Relaxed point defects in RhLiSe2 (P-3m1)

Each is one defect in a periodic cell, named by the atoms that it adds and removes. Nearby atoms may have rearranged, and its site needn't be the most stable one. Unless it was free, the lattice is the bulk crystal's, which may come from another functional.

One Rh vacancy (Li12Rh11Se24, charge -3), loosely relaxed in r2SCAN:
47
Lattice="7.5119 0 -5.9066 -3.7559 6.5055 -5.9066 3.7559 6.5055 5.9066" pbc="T T T"
Li 3.763 6.509 -9.683
Se 3.745 4.361 -7.225
Se 1.897 7.59 -7.221
Se 5.62 7.573 -7.216
Rh 1.879 3.252 -5.908
Rh 5.634 3.286 -5.935
Rh 0.026 6.495 -5.926
Rh 3.753 6.507 -5.934
Rh 7.51 6.493 -5.906
Rh 1.879 9.755 -5.908
Rh 5.624 9.75 -5.936
Se 3.794 2.208 -4.651
Se 7.461 8.681 -4.651
Se 1.902 5.413 -4.629
Se 5.626 5.445 -4.63
Se 0.02 8.623 -4.641
Se 3.743 8.664 -4.631
Se 5.505 11.865 -4.558
Se 7.516 2.329 -4.533
Se -1.742 5.332 -4.529
Li 3.755 0.003 -2.954
Li 5.733 3.338 -2.966
Li 0.007 6.369 -2.964
Li 3.754 6.509 -2.953
Li -1.875 9.757 -2.955
Li 5.528 9.832 -2.966
Li 1.991 3.176 -2.944
Li 7.509 6.642 -2.944
Li 1.783 9.67 -2.943
Se 9.258 7.68 -1.379
Se 0.003 10.683 -1.38
Se 2.007 1.15 -1.347
Se 0.055 4.321 -1.265
Se 3.776 4.349 -1.281
Se 7.494 4.386 -1.268
Se 1.88 7.566 -1.269
Se 5.612 7.596 -1.28
Se 3.725 10.804 -1.262
Rh 1.895 3.27 0.028
Rh 3.762 6.504 0.025
Rh 7.488 6.516 0.016
Rh 1.883 9.733 0.026
Se 1.901 5.442 1.314
Se 5.619 5.417 1.311
Se 3.769 8.652 1.317
Li 1.878 9.757 2.951
Li 3.752 6.502 3.765

One interstitial Rh atom (Li12Rh13Se24, charge +3), loosely relaxed in r2SCAN:
49
Lattice="7.5119 0 -5.9066 -3.7559 6.5055 -5.9066 3.7559 6.5055 5.9066" pbc="T T T"
Rh 3.764 6.48 -11.622
Li 3.465 6.352 -8.796
Se 5.639 7.587 -7.319
Se 3.76 4.264 -7.233
Se 1.786 7.559 -7.181
Rh 3.732 6.474 -6.066
Rh 5.626 9.783 -6.038
Rh 5.623 3.259 -5.949
Rh -0.018 6.404 -5.898
Se 5.636 5.463 -4.776
Se 3.778 8.639 -4.767
Se 7.516 8.662 -4.792
Se 3.752 2.158 -4.673
Se 1.936 5.405 -4.688
Se 5.567 11.849 -4.627
Se -1.879 5.285 -4.47
Se 7.431 2.288 -4.445
Se 0.031 9.049 -4.362
Rh -1.811 7.609 -3.892
Li 5.647 9.636 -3.055
Li 1.886 3.179 -2.986
Li 5.502 3.338 -2.969
Li 3.841 6.517 -3.034
Li 7.496 6.577 -3.009
Li 2.016 9.901 -2.959
Li 9.399 3.671 -2.88
Li 0.301 6.314 -2.921
Se 1.914 7.604 -1.36
Se 0.015 4.26 -1.31
Se 3.695 4.293 -1.288
Se 7.449 4.343 -1.305
Se 5.656 7.571 -1.318
Se 3.797 10.851 -1.287
Se 9.445 7.534 -1.203
Se 0.026 10.961 -1.242
Se 1.856 1.054 -1.134
Rh 0.019 6.499 -0.171
Rh 5.614 3.206 -0.058
Rh 3.75 6.49 -0.093
Rh 1.932 9.745 -0.108
Rh 5.644 9.744 -0.064
Rh 7.511 6.479 -0.026
Rh 1.866 3.28 0.087
Se 5.616 5.42 1.208
Se 1.843 5.517 1.19
Se 3.768 8.649 1.187
Li 3.781 6.545 2.927
Li 7.405 6.515 2.918
Li 1.887 9.567 2.946

One interstitial Rh atom (Li12Rh13Se24, charge +1), loosely relaxed in r2SCAN:
49
Lattice="7.5119 0 -5.9066 -3.7559 6.5055 -5.9066 3.7559 6.5055 5.9066" pbc="T T T"
Rh 5.068 7.291 -9.365
Li 3.132 6.13 -8.62
Se 1.873 7.616 -7.171
Se 3.738 4.3 -7.123
Se 5.61 7.582 -7.093
Rh 1.891 3.242 -5.858
Rh 5.622 3.29 -5.88
Rh -3.695 6.539 -5.861
Rh 0.039 6.511 -5.918
Rh 3.758 6.509 -5.884
Rh 5.652 9.781 -5.946
Se 7.577 2.29 -4.741
Se -1.784 5.405 -4.689
Se 0.03 8.727 -4.692
Se 3.768 8.705 -4.658
Se 5.636 11.928 -4.677
Se 3.779 2.158 -4.601
Se 1.88 5.434 -4.597
Se 5.665 5.452 -4.631
Se 7.511 8.661 -4.647
Li 1.891 3.262 -2.966
Li 3.81 6.545 -2.971
Li 7.553 6.516 -2.969
Li 5.599 9.703 -2.971
Li 1.921 9.782 -2.987
Li 3.729 12.987 -2.959
Li 5.634 3.286 -2.936
Li 0.137 6.558 -2.935
Li 9.368 9.692 -2.938
Se 1.906 1.082 -1.307
Se -0.018 4.359 -1.332
Se 3.799 4.366 -1.347
Se 7.556 4.365 -1.335
Se 1.906 7.601 -1.296
Se 5.666 7.62 -1.273
Se 9.416 7.613 -1.269
Se 3.783 10.821 -1.256
Se 0.05 10.86 -1.273
Rh 1.91 3.299 -0.085
Rh 0.021 6.505 -0.052
Rh 5.66 3.295 -0.045
Rh 3.786 6.515 -0.041
Rh 7.533 6.525 -0.014
Rh 1.897 9.698 0.016
Se 1.919 5.431 1.218
Se 5.655 5.433 1.233
Se 3.764 8.646 1.291
Li 3.799 6.502 2.942
Li 2.001 3.416 2.975

Rh in place of one Li atom (Li11Rh13Se24, charge +2), loosely relaxed in r2SCAN:
48
Lattice="7.5119 0 -5.9066 -3.7559 6.5055 -5.9066 3.7559 6.5055 5.9066" pbc="T T T"
Rh 3.745 6.451 -8.877
Se 3.769 4.431 -7.249
Se 1.94 7.527 -7.21
Se 5.557 7.556 -7.244
Rh 5.646 3.253 -5.932
Rh 0.005 6.513 -5.901
Rh 5.636 9.75 -5.903
Rh 1.928 9.767 -5.883
Rh 3.77 6.497 -5.804
Se 3.74 2.244 -4.66
Se 7.488 8.62 -4.682
Se 7.481 2.096 -4.589
Se 1.858 5.406 -4.625
Se 5.682 5.398 -4.636
Se -1.954 5.456 -4.612
Se 0.047 8.659 -4.627
Se 3.787 8.685 -4.592
Se 5.725 11.95 -4.578
Li 3.753 0.054 -2.967
Li 1.893 3.247 -2.958
Li 0 6.477 -2.954
Li 7.507 6.49 -2.958
Li 1.889 9.756 -2.954
Li 5.656 3.269 -2.921
Li 3.772 6.473 -2.947
Li 5.611 9.738 -2.945
Se 1.898 1.087 -1.28
Se 0.037 4.271 -1.27
Se 1.884 7.595 -1.295
Se 5.645 7.569 -1.251
Se 9.349 7.601 -1.298
Se -0.029 10.812 -1.315
Se 3.7 10.862 -1.265
Se 3.771 4.312 -1.225
Se 7.534 4.387 -1.213
Rh 0.005 6.45 -0.063
Rh 5.587 9.785 -0.053
Rh 1.929 3.22 0.039
Rh 3.753 6.502 0
Rh 1.823 9.725 -0.016
Rh 7.512 6.571 0.057
Se 1.861 5.43 1.245
Se 3.756 8.692 1.224
Se 5.636 5.41 1.283
Li 1.871 3.269 2.943
Li 3.745 6.52 2.937
Li 1.873 9.737 2.923
Rh 3.74 6.491 5.792
